Relaxed crystal structures

Pd2Cu3Cd4In (P4/mmm), relaxed in r2SCAN:
{"group": "P4/mmm", "cell": {"a": 3.197, "c": 15.956}, "sites": [["In", "1a", 0, 0, 0], ["Pd", "2h", 0.5, 0.5, 0.1017], ["Cd", "2g", 0, 0, 0.2096], ["Cu", "2h", 0.5, 0.5, 0.307], ["Cd", "2g", 0, 0, 0.4036], ["Cu", "1d", 0.5, 0.5, 0.5]]}

Pd2Cu3Hg4In (P4/mmm), relaxed in r2SCAN:
{"group": "P4/mmm", "cell": {"a": 3.226, "c": 16.07}, "sites": [["In", "1a", 0, 0, 0], ["Pd", "2h", 0.5, 0.5, 0.0982], ["Hg", "2g", 0, 0, 0.2085], ["Cu", "2h", 0.5, 0.5, 0.3059], ["Hg", "2g", 0, 0, 0.4027], ["Cu", "1d", 0.5, 0.5, 0.5]]}

CuHg (Pm-3m), relaxed in r2SCAN:
{"group": "Pm-3m", "cell": {"a": 3.186}, "sites": [["Cu", "1a", 0, 0, 0], ["Hg", "1b", 0.5, 0.5, 0.5]]}

Pd2Cu3Cd4In (R-3m), relaxed in r2SCAN:
{"group": "R-3m", "cell": {"a": 4.507, "c": 27.856}, "sites": [["In", "3a", 0, 0, 0], ["Cu", "6c", 0, 0, 0.1005], ["Cd", "6c", 0, 0, 0.1987], ["Pd", "6c", 0, 0, 0.3003], ["Cd", "6c", 0, 0, 0.4037], ["Cu", "3b", 0, 0, 0.5]]}

Pd2Cu3Zn4In (P4/mmm), relaxed in r2SCAN:
{"group": "P4/mmm", "cell": {"a": 3.023, "c": 15.086}, "sites": [["In", "1a", 0, 0, 0], ["Pd", "2h", 0.5, 0.5, 0.1227], ["Zn", "2g", 0, 0, 0.224], ["Cu", "2h", 0.5, 0.5, 0.3165], ["Zn", "2g", 0, 0, 0.4079], ["Cu", "1d", 0.5, 0.5, 0.5]]}

Pd2Cu3Zn4In (R-3m), relaxed in r2SCAN:
{"group": "R-3m", "cell": {"a": 4.244, "c": 26.883}, "sites": [["In", "3a", 0, 0, 0], ["Cu", "6c", 0, 0, 0.1035], ["Zn", "6c", 0, 0, 0.1961], ["Pd", "6c", 0, 0, 0.2917], ["Zn", "6c", 0, 0, 0.4065], ["Cu", "3b", 0, 0, 0.5]]}

Pd2Cu3Zn4In (R-3m), relaxed in r2SCAN:
{"group": "R-3m", "cell": {"a": 4.268, "c": 26.515}, "sites": [["In", "3a", 0, 0, 0], ["Pd", "6c", 0, 0, 0.1024], ["Zn", "6c", 0, 0, 0.1986], ["Cu", "6c", 0, 0, 0.2935], ["Zn", "6c", 0, 0, 0.4012], ["Cu", "3b", 0, 0, 0.5]]}

Pd2Cu3Zn4In (R3m), relaxed in r2SCAN:
{"group": "R3m", "cell": {"a": 4.243, "c": 26.928}, "sites": [["In", "3a", 0, 0, 0], ["Pd", "3a", 0, 0, 0.1017], ["Zn", "3a", 0, 0, 0.1971], ["Pd", "3a", 0, 0, 0.2921], ["Zn", "3a", 0, 0, 0.4006], ["Cu", "3a", 0, 0, 0.4976], ["Zn", "3a", 0, 0, 0.5917], ["Cu", "3a", 0, 0, 0.7099], ["Zn", "3a", 0, 0, 0.8043], ["Cu", "3a", 0, 0, 0.8973]]}

Pd2Cu3Zn4In (Cmmm), relaxed in r2SCAN:
{"group": "Cmmm", "cell": {"a": 3.922, "b": 19.572, "c": 3.62}, "sites": [["In", "2a", 0, 0, 0], ["Zn", "4i", 0, 0.2038, 0], ["Zn", "4i", 0, 0.3914, 0], ["Cu", "2c", 0.5, 0, 0.5], ["Pd", "4j", 0, 0.1067, 0.5], ["Cu", "4j", 0, 0.2947, 0.5]]}

Pd2Cu3Hg4In (P4/mmm), relaxed in PBEsol:
{"group": "P4/mmm", "cell": {"a": 3.213, "c": 15.757}, "sites": [["In", "1a", 0, 0, 0], ["Pd", "2h", 0.5, 0.5, 0.0993], ["Hg", "2g", 0, 0, 0.209], ["Cu", "2h", 0.5, 0.5, 0.306], ["Hg", "2g", 0, 0, 0.4028], ["Cu", "1d", 0.5, 0.5, 0.5]]}
